Relaxed crystal structures

PNH3Cl3 (P-1), relaxed in r2SCAN+D4:
{"group": "P-1", "cell": {"a": 5.744, "b": 6.428, "c": 8.075, "alpha": 87.66, "beta": 97.63, "gamma": 101.24}, "sites": [["P", "2i", 0.2282, 0.7092, 0.7259], ["N", "2i", 0.1825, 0.7333, 0.0412], ["Cl", "2i", 0.2774, 0.6941, 0.4728], ["Cl", "2i", 0.1967, 1.0249, 0.7218], ["Cl", "2i", 0.5901, 0.7347, 0.8224], ["H", "2i", 0.023, 0.7622, 0.0653], ["H", "2i", 0.3096, 0.8516, 0.0954], ["H", "2i", 0.2073, 0.5973, 0.1031]]}

PNH3Cl3 (Cm), relaxed in r2SCAN+D4:
{"group": "Cm", "cell": {"a": 8.31, "b": 6.358, "c": 6.526, "beta": 126.5}, "sites": [["P", "2a", 0, 0, 0], ["N", "2a", 0.2163, 0, 0.3409], ["H", "2a", 0.3565, 0, 0.3727], ["H", "4b", 0.2063, 0.134, 0.4223], ["Cl", "2a", 0.6322, 0, 0.4403], ["Cl", "4b", 0.0999, 0.2454, 0.903]]}

PNH3Cl3 (P-1), no spin, relaxed in r2SCAN+D4:
{"group": "P-1", "cell": {"a": 5.767, "b": 6.266, "c": 8.232, "alpha": 87.3, "beta": 99.15, "gamma": 101.22}, "sites": [["P", "2i", 0.2328, 0.7112, 0.7248], ["N", "2i", 0.1745, 0.7352, 1.0511], ["Cl", "2i", 0.2801, 0.6937, 0.4797], ["Cl", "2i", 0.2083, 0.0371, 0.7224], ["Cl", "2i", 0.5882, 0.726, 0.8303], ["H", "2i", 0.0819, 0.8456, 0.0814], ["H", "2i", 0.3451, 0.7826, 0.108], ["H", "2i", 0.1085, 0.5921, 0.105]]}

NH4PCl4 (P1), relaxed in r2SCAN+D4:
{"group": "P1", "cell": {"a": 5.002, "b": 5.466, "c": 7.56, "alpha": 77.96, "beta": 84.32, "gamma": 66.13}, "sites": [["P", "1a", 0, 0, 0], ["Cl", "1a", 1.1922, 0.6481, 0.3881], ["Cl", "1a", -0.1362, 0.2189, 0.7385], ["Cl", "1a", 0.4208, 0.7592, -0.0685], ["Cl", "1a", 1.0772, 0.2879, 0.0997], ["N", "1a", 0.5236, -0.0119, 0.4784], ["H", "1a", 0.5121, -0.0419, 0.616], ["H", "1a", 0.4332, 0.1955, 0.43], ["H", "1a", 0.7412, -0.1017, 0.4393], ["H", "1a", 0.4061, 0.8918, 0.436]]}

PH2Cl2 (P1), no spin, relaxed in r2SCAN+D4:
{"group": "P1", "cell": {"a": 5.905, "b": 4.992, "c": 7.403, "alpha": 79.82, "beta": 93.15, "gamma": 65.28}, "sites": [["P", "1a", 0, 0, 0], ["Cl", "1a", 0.1073, 0.7333, 0.2739], ["Cl", "1a", 0.8602, 0.3001, 0.6082], ["Cl", "1a", 0.2944, 1.1241, 0.9951], ["Cl", "1a", -0.2745, 0.3843, 0.0582], ["P", "1a", 0.5363, 0.9659, 0.5832], ["H", "1a", 0.7078, 0.8381, 0.7449], ["H", "1a", 0.3805, 0.2677, 0.5794], ["H", "1a", 0.6548, 0.9459, 0.4256], ["H", "1a", 0.3768, 0.8243, 0.5813]]}

PNH3Cl3 (P1), no spin, relaxed in r2SCAN+D4:
{"group": "P1", "cell": {"a": 5.861, "b": 5.508, "c": 5.089, "alpha": 64.45, "beta": 108.63, "gamma": 112.06}, "sites": [["P", "1a", 0, 0, 0], ["N", "1a", 0.287, 0.2853, 0.0249], ["Cl", "1a", 0.3851, 0.6843, 1.3836], ["Cl", "1a", 0.7701, 0.261, -0.2491], ["Cl", "1a", 1.0724, 0.9365, 0.6708], ["H", "1a", 0.4282, 0.1892, 0.1344], ["H", "1a", 0.3216, 0.427, -0.1868], ["H", "1a", 0.2857, 0.397, 0.146]]}

PH4Cl3 (Cm), no spin, relaxed in r2SCAN+D4:
{"group": "Cm", "cell": {"a": 5.741, "b": 6.564, "c": 7.532, "beta": 106.46}, "sites": [["P", "2a", 0, 0, 0], ["H", "2a", 0.1146, 0, 0.8599], ["H", "2a", 0.2027, 0, 0.4358], ["H", "4b", 0.4683, 0.316, 0.0833], ["Cl", "2a", 0.0114, 0, 0.4957], ["Cl", "2a", 0.3877, 0, 0.2076], ["Cl", "2a", 0.6424, 0, 0.8107]]}

PH2Cl3 (R-3), no spin, relaxed in r2SCAN+D4:
{"group": "R-3", "cell": {"a": 8.396, "c": 18.02}, "sites": [["P", "6c", 0, 0, 0.1448], ["P", "3b", 0, 0, 0.5], ["Cl", "3a", 0, 0, 0], ["Cl", "6c", 0, 0, 0.2563], ["Cl", "18f", 0.9848, 0.7834, 0.4303], ["H", "18f", 0.9633, 0.1392, 0.1267]]}

PH2Cl3 (R-3), relaxed in r2SCAN+D3:
{"group": "R-3", "cell": {"a": 8.364, "c": 17.969}, "sites": [["P", "3a", 0, 0, 0], ["P", "6c", 0, 0, 0.3549], ["H", "18f", 0.0373, 0.1767, 0.373], ["Cl", "3b", 0, 0, 0.5], ["Cl", "6c", 0, 0, 0.2431], ["Cl", "18f", 0.0151, 0.7979, 0.0699]]}

PH2Cl3 (P1), relaxed in r2SCAN+D3:
{"group": "P1", "cell": {"a": 7.341, "b": 8.763, "c": 7.369, "alpha": 66.72, "beta": 88.16, "gamma": 64.82}, "sites": [["P", "1a", 0.176, 0.176, 0.879], ["P", "1a", 0.8563, 0.8153, 1.1905], ["P", "1a", 0.7928, 0.1961, 0.4943], ["Cl", "1a", 0.1859, 0.063, 0.6159], ["Cl", "1a", 0.1601, 0.2794, 0.0873], ["Cl", "1a", 0.6403, 0.7993, 0.0157], ["Cl", "1a", -0.0162, 0.5209, 0.3739], ["Cl", "1a", 0.6453, 0.8704, 0.3883], ["Cl", "1a", 0.0757, 0.8352, 0.3577], ["Cl", "1a", 0.0677, 0.7635, -0.0113], ["Cl", "1a", 0.7286, 0.119, 0.999], ["Cl", "1a", 0.4898, 0.3162, 0.4015], ["H", "1a", -0.1253, 0.2176, 0.3181], ["H", "1a", -0.0097, 0.3119, 0.759], ["H", "1a", 0.3475, 0.1885, 0.8038], ["H", "1a", 1.1908, 1.0011, -0.0008], ["H", "1a", 0.8423, 1.0135, 0.6272], ["H", "1a", 0.8012, 1.3076, 0.5811]]}

(PH3Cl2)(BrCl) (Cm), relaxed in r2SCAN+D3:
{"group": "Cm", "cell": {"a": 5.288, "b": 6.747, "c": 8.984, "beta": 106.73}, "sites": [["P", "2a", 0, 0, 0], ["H", "2a", 0.244, 0, 0.1133], ["H", "4b", 0.398, 0.3221, 0.9279], ["Br", "2a", 0.7576, 0, 0.5853], ["Cl", "2a", 0.2477, 0, 0.8201], ["Cl", "2a", 0.3605, 0, 0.4219], ["Cl", "2a", 0.7815, 0, 0.1646]]}

(PH3Cl)(ICl2) (P1), relaxed in r2SCAN+D4:
{"group": "P1", "cell": {"a": 4.69, "b": 5.191, "c": 7.432, "alpha": 75.57, "beta": 76.53, "gamma": 78.01}, "sites": [["P", "1a", 0, 0, 0], ["H", "1a", 0.1295, 0.7993, 0.1341], ["H", "1a", 0.2, 0.1219, 0.8473], ["H", "1a", 0.7524, 0.177, 0.0658], ["I", "1a", 0.4188, 0.8249, 0.4302], ["Cl", "1a", 0.227, 0.263, 0.18], ["Cl", "1a", 0.5956, 0.4087, 0.6435], ["Cl", "1a", 0.8152, 0.7778, 0.8816]]}

(H3P2O2Cl3)(HCl)2 (P1), relaxed in r2SCAN+D3:
{"group": "P1", "cell": {"a": 5.916, "b": 5.879, "c": 8.116, "alpha": 80.07, "beta": 80.56, "gamma": 106.29}, "sites": [["P", "1a", 0, 0, 0], ["P", "1a", 0.5794, 0.5752, 0.2637], ["O", "1a", 0.7133, 0.7242, 0.0849], ["O", "1a", 0.6641, 0.6581, 0.4113], ["Cl", "1a", 0.31, 0.304, 0.9034], ["Cl", "1a", 0.5793, 0.2313, 0.2691], ["Cl", "1a", 0.2298, 0.5493, 0.2797], ["Cl", "1a", 0.9469, 0.5513, 0.6946], ["Cl", "1a", 0.549, 0.9458, 0.6921], ["H", "1a", 0.8105, 0.563, 0.585], ["H", "1a", 0.5654, 0.8094, 0.5835], ["H", "1a", 1.0004, 1.0034, 0.171], ["H", "1a", 0.0974, 0.842, 0.9264], ["H", "1a", 0.8521, 0.1034, 0.9178]]}

(PH3Cl2)(BrCl) (P1), no spin, relaxed in r2SCAN+D4:
{"group": "P1", "cell": {"a": 4.753, "b": 5.103, "c": 6.947, "alpha": 75.86, "beta": 77.1, "gamma": 78.92}, "sites": [["P", "1a", 0, 0, 0], ["H", "1a", 0.1218, 0.783, 0.1364], ["H", "1a", 0.1918, 0.1211, 0.8332], ["H", "1a", 0.7535, 0.1717, 0.0714], ["Br", "1a", 0.4262, 0.798, 0.4201], ["Cl", "1a", 0.2324, 0.2483, 0.1816], ["Cl", "1a", 0.5888, 0.3918, 0.6056], ["Cl", "1a", 0.8066, 0.7813, 0.8654]]}

(PH3Cl)(ICl2) (P-1), relaxed in r2SCAN+D4:
{"group": "P-1", "cell": {"a": 4.474, "b": 5.079, "c": 15.432, "alpha": 98.08, "beta": 96.72, "gamma": 81.45}, "sites": [["P", "2i", -0.0354, 0.0502, 0.1435], ["H", "2i", 0.1284, 0.8658, 0.1961], ["H", "2i", 0.089, 0.0991, 0.0697], ["H", "2i", 0.7006, 0.2136, 0.1672], ["I", "2i", 0.6018, 0.0098, 0.3467], ["Cl", "2i", 0.2287, 0.3666, 0.224], ["Cl", "2i", 0.9103, 0.6963, 0.4286], ["Cl", "2i", 0.7071, 0.7456, 0.0692]]}
